Relaxed structures from a DFT study of these cases:
- Fe (Im-3m)
- pseudomorphic Fe on Os(0001)

They can include metastable forms and reference structures, such as a clean host or a free molecule. Learned potentials proposed many of the starting structures, and made any amorphous part.

Whole layers (FeOs8, net moment 3 μB), relaxed in r2SCAN+rVV10 with the first 2 atoms held:
9
Lattice="2.7307 0 0 1.3654 2.3649 0 0 0 37.1" pbc="T T F"
Os 0 0 2
Os 2.731 1.577 4.155
Os 2.73 0 6.297
Os 2.73 1.577 8.466
Os 2.73 0.001 10.618
Os 2.73 1.577 12.77
Os 2.729 0.001 14.925
Os 2.729 1.577 17.057
Fe 2.728 0.001 19.142

Whole layers (FeOs8, net moment 3.1 μB), relaxed in r2SCAN+rVV10 with the first 2 atoms held:
9
Lattice="2.7307 0 0 1.3654 2.3649 0 0 0 37.1" pbc="T T F"
Os 0 0 2
Os 2.731 1.577 4.155
Os 2.731 0.001 6.298
Os 2.731 1.578 8.463
Os 2.731 0.002 10.616
Os 2.731 1.579 12.777
Os 2.731 0.003 14.917
Os 2.731 1.58 17.055
Fe 1.365 0.79 19.196

Whole layers (FeOs8, net moment 2.4 μB), relaxed in PBEsol with the first 2 atoms held:
9
Lattice="2.7284 0 0 1.3642 2.3629 0 0 0 37.0688" pbc="T T F"
Os 0 0 1.998
Os 2.728 1.575 4.151
Os 0 0 6.293
Os 2.729 1.576 8.462
Os 0.001 0.001 10.613
Os 2.729 1.576 12.765
Os 0.001 0.001 14.92
Os 2.73 1.577 17.06
Fe 0.002 0.002 19.064

Whole layers (FeOs8, net moment 2.5 μB), relaxed in rev-vdW-DF2 with the first 2 atoms held:
9
Lattice="2.7462 0 0 1.3731 2.3783 0 0 0 37.3107" pbc="T T F"
Os 0 0 2.011
Os 2.746 1.585 4.178
Os 0 0 6.333
Os 2.746 1.585 8.516
Os 0 0 10.68
Os 2.746 1.586 12.846
Os 2.746 0 15.014
Os 2.746 1.585 17.163
Fe 0 0.001 19.201

Whole layers (FeOs8, net moment 2.7 μB), relaxed in RPBE with the first 2 atoms held:
9
Lattice="2.7636 0 0 1.3818 2.3934 0 0 0 37.5471" pbc="T T F"
Os 0 0 2.024
Os 2.764 1.596 4.205
Os 0 0 6.372
Os 2.763 1.595 8.568
Os 1.381 2.393 10.744
Os 2.763 1.595 12.924
Os 4.144 2.393 15.105
Os 2.761 1.594 17.259
Fe 0.001 0 19.353

Whole layers (FeOs8, net moment 3.1 μB), relaxed in r2SCAN+rVV10 with the first 2 atoms held:
9
Lattice="2.7307 0 0 1.3654 2.3649 0 0 0 37.1" pbc="T T F"
Os 0 0 2
Os 2.731 1.577 4.155
Os 0.001 0 6.297
Os 2.731 1.577 8.466
Os 0 0 10.617
Os 2.731 1.576 12.77
Os 4.092 2.362 14.926
Os 2.724 1.572 17.055
Fe 0.229 0.131 19.145

Whole layers (Fe2Os8, net moment 5.7 μB), relaxed in r2SCAN+rVV10 with the first 2 atoms held:
10
Lattice="2.7307 0 0 1.3654 2.3649 0 0 0 37.1" pbc="T T F"
Os 0 0 2
Os 2.731 1.577 4.155
Os 0 0 6.297
Os 2.731 1.577 8.465
Os 0 0 10.617
Os 2.731 1.577 12.768
Os 0.001 0.001 14.922
Os 2.731 1.577 17.056
Fe 0 0 19.131
Fe 1.367 0.789 21.009

Whole layers (Fe2Os8, net moment 5.7 μB), relaxed in r2SCAN+rVV10 with the first 2 atoms held:
10
Lattice="2.7307 0 0 1.3654 2.3649 0 0 0 37.1" pbc="T T F"
Os 0 0 2
Os 2.731 1.577 4.155
Os 0 0 6.297
Os 2.731 1.577 8.466
Os 0.001 0 10.617
Os 2.732 1.577 12.769
Os 0.001 0.001 14.925
Os 2.732 1.577 17.053
Fe 0.001 0.001 19.143
Fe 2.732 1.578 21.055

Whole layers (Fe2Os8, net moment 5 μB), relaxed in PBEsol with the first 2 atoms held:
10
Lattice="2.7284 0 0 1.3642 2.3629 0 0 0 37.0688" pbc="T T F"
Os 0 0 1.998
Os 2.728 1.575 4.151
Os 0 0 6.293
Os 2.729 1.575 8.463
Os 0 0 10.613
Os 2.729 1.575 12.764
Os 0 0 14.923
Os 2.729 1.575 17.057
Fe 1.365 2.363 19.092
Fe 1.365 0.787 20.881

Whole layers (Fe2Os8, net moment 5.1 μB), relaxed in rev-vdW-DF2 with the first 2 atoms held:
10
Lattice="2.7462 0 0 1.3731 2.3783 0 0 0 37.3107" pbc="T T F"
Os 0 0 2.011
Os 2.746 1.585 4.178
Os 0 0 6.333
Os 2.746 1.585 8.516
Os 0 0 10.68
Os 2.747 1.585 12.844
Os 0 0 15.016
Os 2.747 1.585 17.163
Fe 1.374 2.378 19.218
Fe 1.373 0.793 21.028

Whole layers (Fe2Os8, net moment 5.3 μB), relaxed in RPBE with the first 2 atoms held:
10
Lattice="2.7636 0 0 1.3818 2.3934 0 0 0 37.5471" pbc="T T F"
Os 0 0 2.024
Os 2.764 1.596 4.205
Os 2.763 0 6.372
Os 2.763 1.596 8.568
Os 2.763 0.001 10.744
Os 2.762 1.596 12.922
Os 2.762 0.001 15.105
Os 2.762 1.596 17.263
Fe 2.762 0.001 19.355
Fe 1.38 0.799 21.229

Whole layers (Fe3Os8, net moment 8.5 μB), relaxed in r2SCAN+rVV10 with the first 2 atoms held:
11
Lattice="2.7307 0 0 1.3654 2.3649 0 0 0 37.1" pbc="T T F"
Os 0 0 2
Os 2.731 1.577 4.155
Os 0 0 6.296
Os 2.731 1.577 8.465
Os 0 0 10.618
Os 2.731 1.577 12.769
Os 0 0 14.923
Os 2.731 1.577 17.058
Fe 1.366 2.365 19.134
Fe 1.365 0.788 21.06
Fe 2.73 1.576 22.975

Whole layers (Fe3Os8, net moment 7.6 μB), relaxed in PBEsol with the first 2 atoms held:
11
Lattice="2.7284 0 0 1.3642 2.3629 0 0 0 37.0688" pbc="T T F"
Os 0 0 1.998
Os 2.728 1.575 4.151
Os 1.364 2.362 6.293
Os 2.729 1.575 8.463
Os 1.365 2.362 10.614
Os 2.73 1.575 12.762
Os 1.365 2.362 14.923
Os 2.729 1.575 17.063
Fe 1.365 2.363 19.083
Fe 1.365 0.787 20.97
Fe 2.729 1.575 22.815

Whole layers (Fe3Os8, net moment 7.7 μB), relaxed in rev-vdW-DF2 with the first 2 atoms held:
11
Lattice="2.7462 0 0 1.3731 2.3783 0 0 0 37.3107" pbc="T T F"
Os 0 0 2.011
Os 2.746 1.585 4.178
Os 2.746 0 6.332
Os 2.745 1.586 8.516
Os 2.745 0.001 10.681
Os 2.745 1.587 12.843
Os 2.745 0.001 15.015
Os 2.744 1.587 17.168
Fe 2.745 0.001 19.209
Fe 1.372 0.794 21.113
Fe 2.744 1.587 22.98

Whole layers (Fe3Os8, net moment 8 μB), relaxed in RPBE with the first 2 atoms held:
11
Lattice="2.7636 0 0 1.3818 2.3934 0 0 0 37.5471" pbc="T T F"
Os 0 0 2.024
Os 2.764 1.596 4.205
Os 2.763 0 6.372
Os 2.763 1.596 8.569
Os 2.763 0.001 10.746
Os 2.763 1.596 12.922
Os 2.762 0.001 15.106
Os 2.763 1.596 17.268
Fe 2.762 0.001 19.353
Fe 1.38 0.799 21.313
Fe 2.761 1.597 23.243

Whole layers (FeOs8, net moment 2.7 μB), relaxed in r2SCAN+rVV10 with the first 2 atoms held:
9
Lattice="2.7307 0 0 1.3654 2.3649 0 0 0 37.1" pbc="T T F"
Os 0 0 2
Os 2.731 1.577 4.155
Os 0 0 6.295
Os 2.731 1.577 8.464
Os 0 0 10.625
Os 2.731 1.577 12.77
Os 0 0 14.896
Fe 2.73 1.577 17.026
Os 2.73 0 19.006

Whole layers (FeOs8, net moment 2.9 μB), relaxed in r2SCAN+rVV10 with the first 2 atoms held:
9
Lattice="2.7307 0 0 1.3654 2.3649 0 0 0 37.1" pbc="T T F"
Os 0 0 2
Os 2.731 1.577 4.155
Os 0 0 6.295
Os 2.731 1.577 8.465
Os 0 0 10.625
Os 2.731 1.577 12.768
Os 0 0 14.901
Fe 2.731 1.577 17.013
Os 1.365 0.788 18.988

Whole layers (FeOs8, net moment 1.6 μB), relaxed in PBEsol with the first 2 atoms held:
9
Lattice="2.7284 0 0 1.3642 2.3629 0 0 0 37.0688" pbc="T T F"
Os 0 0 1.998
Os 2.728 1.575 4.151
Os 0 0 6.291
Os 2.728 1.575 8.459
Os 0 0 10.618
Os 2.728 1.575 12.763
Os 0 0 14.896
Fe 2.728 1.576 16.977
Os 1.364 0.788 18.91

Whole layers (FeOs8, net moment 1.8 μB), relaxed in rev-vdW-DF2 with the first 2 atoms held:
9
Lattice="2.7462 0 0 1.3731 2.3783 0 0 0 37.3107" pbc="T T F"
Os 0 0 2.011
Os 2.746 1.585 4.178
Os 0 0 6.331
Os 2.746 1.585 8.513
Os 0 0 10.686
Os 2.746 1.585 12.843
Os 0 0 14.99
Fe 2.746 1.585 17.085
Os 1.373 0.793 19.037

Whole layers (FeOs8, net moment 2.1 μB), relaxed in RPBE with the first 2 atoms held:
9
Lattice="2.7636 0 0 1.3818 2.3934 0 0 0 37.5471" pbc="T T F"
Os 0 0 2.024
Os 2.764 1.596 4.205
Os 0 0 6.371
Os 2.764 1.595 8.568
Os 0 0 10.752
Os 2.764 1.595 12.923
Os 0 0 15.081
Fe 2.764 1.595 17.215
Os 1.382 0.798 19.203
